Relaxed crystal structures

Fe2WBr12 (P-31m), relaxed in r2SCAN+rVV10:
{"group": "P-31m", "cell": {"a": 6.397, "c": 11.9}, "sites": [["Fe", "2c", "1/3", "2/3", 0], ["W", "1b", 0, 0, 0.5], ["Br", "6k", 0.3139, 0, 0.3809], ["Br", "6k", 0.3517, 0, 0.8773]]}

FeWN2 (P63/mmc), relaxed in r2SCAN+rVV10:
{"group": "P6_3/mmc", "cell": {"a": 2.88, "c": 10.819}, "sites": [["Fe", "2a", 0, 0, 0], ["W", "2d", "1/3", "2/3", 0.75], ["N", "4f", "1/3", "2/3", 0.1303]]}

FeSBr (Pmn21), relaxed in r2SCAN+rVV10:
{"group": "Pmn2_1", "cell": {"a": 3.703, "b": 7.741, "c": 5.181}, "sites": [["Fe", "2a", 0, 0.1253, 0], ["S", "2a", 0, 0.881, 0.2525], ["Br", "2a", 0, 0.3688, 0.2456]]}

CrWBr6 (P-31m), relaxed in r2SCAN+rVV10:
{"group": "P-31m", "cell": {"a": 6.513, "c": 6.125}, "sites": [["Cr", "1a", 0, 0, 0], ["W", "1b", 0, 0, 0.5], ["Br", "6k", 0.3115, 0, 0.242]]}

Fe3WN4 (Pmn21), relaxed in r2SCAN+rVV10:
{"group": "Pmn2_1", "cell": {"a": 6.417, "b": 5.419, "c": 5.271}, "sites": [["Fe", "4b", 0.2185, 0.3119, 0.995], ["Fe", "2a", 0, 0.1668, 0.401], ["W", "2a", 0, 0.8262, -0.0123], ["N", "4b", 0.2346, 0.6543, 0.8663], ["N", "2a", 0, 0.1283, 0.8043], ["N", "2a", 0, 0.8164, 0.3514]]}

Fe2BrF5 (P4/mmm), relaxed in r2SCAN:
{"group": "P4/mmm", "cell": {"a": 3.845, "c": 8.883}, "sites": [["Fe", "2g", 0, 0, 0.2171], ["F", "1a", 0, 0, 0], ["F", "4i", 0, 0.5, 0.2148], ["Br", "1b", 0, 0, 0.5]]}

Fe2BrF5 (P4/nbm), relaxed in r2SCAN+rVV10:
{"group": "P4/nbm", "origin": 2, "cell": {"a": 5.319, "c": 8.852}, "sites": [["Fe", "4g", 0.25, 0.25, 0.2827], ["Br", "2a", 0.25, 0.25, 0], ["F", "2b", 0.25, 0.25, 0.5], ["F", "8m", 0.0519, 0.9481, 0.2853]]}

Fe2BrF5 (P4/nbm), relaxed in r2SCAN+U+rVV10:
{"group": "P4/nbm", "origin": 2, "cell": {"a": 5.331, "c": 8.878}, "sites": [["Fe", "4g", 0.25, 0.25, 0.283], ["Br", "2a", 0.25, 0.25, 0], ["F", "2b", 0.25, 0.25, 0.5], ["F", "8m", 0.0525, 0.9475, 0.2859]]}

Fe2BrF5 (Cmmm), relaxed in r2SCAN+rVV10:
{"group": "Cmmm", "cell": {"a": 20.022, "b": 7.435, "c": 3.844}, "sites": [["Fe", "4e", 0.25, 0.25, 0], ["Fe", "4g", 0.0888, 0, 0], ["Br", "4i", 0, 0.2389, 0], ["F", "8p", 0.1569, 0.1857, 0], ["F", "4g", 0.2741, 0, 0], ["F", "4f", 0.25, 0.25, 0.5], ["F", "4h", 0.0931, 0, 0.5]]}

Fe2BrF5 (Imm2), relaxed in r2SCAN+rVV10:
{"group": "Imm2", "cell": {"a": 5.595, "b": 8.261, "c": 5.039}, "sites": [["Fe", "4d", 0, 0.2665, 0], ["Br", "2a", 0, 0, 0.2203], ["F", "2b", 0, 0.5, 0.9306], ["F", "8e", 0.2372, 0.1941, 0.7474]]}
